Relaxed structures: Amm2 La4O4Se3(100) on I4/mmm Bi2O2Te(101)

2 cells of La4O4Se3(100) on 2 of Bi2O2Te(101), with [010] along [010]; the film is strained by +1.1% and −2.8% in the plane and +0.4% along its normal. The learned potential PET-MAD placed the film on the substrate, for up to three pairs of terminations. DFT then relaxed up to 6 Å on each side of the interface, with the rest of the substrate held and the rest of the film rigid, and the same atoms of each slab alone.

The interface (24 Bi, 24 La, 48 O, 18 Se and 12 Te atoms), relaxed in r2SCAN+rVV10:
126
Lattice="3.9797 0 0 0 13.3053 0 0 0 64" pbc="T T F"
Bi 3.97 1.499 7.636
Bi 1.98 8.152 7.636
O 1.988 2.646 7.893
O 3.978 9.298 7.893
Te 0 5.936 8.567
Te 1.99 12.588 8.567
O 3.979 2.259 9.682
O 1.989 8.912 9.682
Bi 1.988 3.418 9.914
Bi 3.978 10.07 9.914
Bi 3.979 0.477 11.233
Bi 1.989 7.129 11.233
O 1.991 1.7 11.541
O 0.002 8.352 11.541
Te 0 4.761 12.475
Te 1.99 11.414 12.475
O 0 1.137 13.425
O 1.99 7.79 13.425
Bi 1.99 2.31 13.792
Bi 0 8.963 13.792
Bi 1.99 6.022 14.956
Bi 0 12.675 14.956
O 1.99 0.542 15.323
O 0 7.195 15.323
Te 0 3.571 16.273
Te 1.99 10.224 16.273
O 1.99 6.6 17.222
O 0 13.252 17.222
Bi 1.99 1.12 17.59
Bi 0 7.772 17.59
Bi 1.99 4.832 18.753
Bi 0 11.485 18.753
O 0 6.005 19.121
O 1.99 12.657 19.121
Te 0 2.381 20.07
Te 1.99 9.033 20.07
O 1.99 5.409 21.02
O 0 12.062 21.02
Bi 0 6.582 21.387
Bi 1.99 13.235 21.387
Bi 1.99 3.642 22.551
Bi 0 10.294 22.551
O 0 4.814 22.918
O 1.99 11.467 22.918
Te 3.965 1.206 23.87
Te 1.991 7.801 23.852
O 1.981 4.23 24.816
O 0.004 10.892 24.802
Bi 3.973 5.478 25.136
Bi 2.008 12.036 25.121
Bi 1.997 2.497 26.348
Bi 0.044 9.13 26.498
O 3.951 3.628 26.719
O 2.008 10.306 26.651
Te 3.885 0.067 27.718
Te 1.958 6.59 27.762
O 0.017 9.885 28.511
O 1.947 3.081 28.61
Bi 3.967 4.328 28.785
Bi 2.17 11.065 28.807
La 1.944 1.475 30.519
O 3.935 2.721 30.78
Se 3.929 12.262 31.113
O 1.941 2.299 32.863
La 1.934 10.288 32.851
La 3.93 3.522 33.005
O 3.923 9.16 32.958
Se 1.938 5.932 33.634
Se 3.921 12.462 33.936
La 3.926 8.023 34.978
La 1.937 1.189 35.112
O 3.928 2.546 35.11
O 1.935 9.311 35.079
Se 1.937 5.698 36.099
Se 3.93 12.475 36.451
O 1.936 2.186 37.283
La 3.928 3.482 37.349
O 3.926 8.839 37.283
La 1.938 10.135 37.349
La 1.937 0.964 39.368
O 3.928 2.18 39.369
Se 1.936 5.167 39.367
La 3.927 7.616 39.368
O 1.938 8.833 39.369
Se 3.926 11.82 39.367
La 3.926 3.485 41.394
La 1.937 10.137 41.394
O 1.936 2.189 41.457
O 3.926 8.842 41.457
Se 1.937 5.75 42.416
Se 3.927 12.403 42.416
La 1.938 1.223 43.654
O 3.93 2.546 43.655
La 3.928 7.875 43.654
O 1.94 9.199 43.655
Se 1.94 5.747 44.899
Se 3.93 12.399 44.899
O 1.936 2.186 45.856
La 3.928 3.482 45.922
O 3.926 8.839 45.856
La 1.938 10.135 45.922
La 1.937 0.964 47.941
O 3.928 2.18 47.942
Se 1.936 5.167 47.94
La 3.927 7.616 47.941
O 1.938 8.833 47.942
Se 3.926 11.82 47.94
O 1.936 2.189 50.03
La 3.926 3.485 49.967
O 3.926 8.842 50.03
La 1.937 10.137 49.967
Se 1.937 5.75 50.989
Se 3.927 12.403 50.989
La 3.928 7.795 52.115
O 1.94 9.172 52.147
O 3.929 2.622 52.229
La 1.938 1.33 52.296
Se 3.932 12.483 53.512
Se 1.938 5.795 53.619
O 3.929 8.916 54.216
La 1.94 10.129 54.28
O 1.936 2.382 54.357
La 3.925 3.506 54.548
La 3.928 7.618 56.149
O 1.941 8.821 56.229
Se 1.942 5.262 56.43

The strained slab of Amm2 La4O4Se3(100) alone (24 La, 24 O and 18 Se atoms), relaxed in r2SCAN+rVV10:
66
Lattice="3.9797 0 0 0 13.3053 0 0 0 40.32" pbc="T T F"
Se 3.93 11.894 7.358
O 3.93 2.153 7.565
La 1.94 0.946 7.653
La 1.94 10.151 9.256
O 3.93 9.038 9.44
La 3.93 3.456 9.518
O 1.94 2.26 9.576
Se 3.93 12.469 10.142
Se 1.94 5.87 10.205
La 3.93 7.998 11.508
O 1.941 9.289 11.575
La 1.94 1.158 11.692
O 3.93 2.534 11.656
Se 1.941 5.696 12.674
Se 3.93 12.405 12.773
O 1.94 2.19 13.793
O 3.93 8.843 13.793
La 3.931 3.486 13.858
La 1.941 10.139 13.858
La 1.94 0.968 15.878
O 3.931 2.184 15.879
Se 1.94 5.171 15.877
La 3.93 7.62 15.878
O 1.942 8.837 15.879
Se 3.93 11.824 15.877
La 3.93 3.488 17.904
La 1.94 10.141 17.904
O 1.94 2.193 17.966
O 3.93 8.846 17.966
Se 1.941 5.754 18.925
Se 3.931 12.407 18.925
La 1.942 1.227 20.164
O 3.934 2.55 20.165
La 3.932 7.879 20.164
O 1.944 9.203 20.165
Se 1.944 5.751 21.409
Se 3.933 12.403 21.409
O 1.94 2.19 22.366
La 3.931 3.486 22.431
O 3.93 8.843 22.366
La 1.941 10.139 22.431
Se 1.94 5.171 24.45
Se 3.93 11.824 24.45
La 1.94 0.968 24.451
O 3.931 2.184 24.452
La 3.93 7.62 24.451
O 1.942 8.837 24.452
O 1.94 2.193 26.539
La 3.93 3.488 26.477
O 3.93 8.846 26.539
La 1.94 10.141 26.477
Se 1.941 5.754 27.498
Se 3.931 12.407 27.498
La 3.931 7.799 28.624
O 3.933 2.626 28.738
O 1.943 9.176 28.657
La 1.941 1.334 28.805
Se 3.936 12.487 30.022
Se 1.942 5.799 30.129
O 3.933 8.92 30.725
La 1.944 10.133 30.79
O 1.94 2.386 30.866
La 3.929 3.51 31.057
La 3.932 7.622 32.659
O 1.944 8.825 32.738
Se 1.946 5.266 32.94
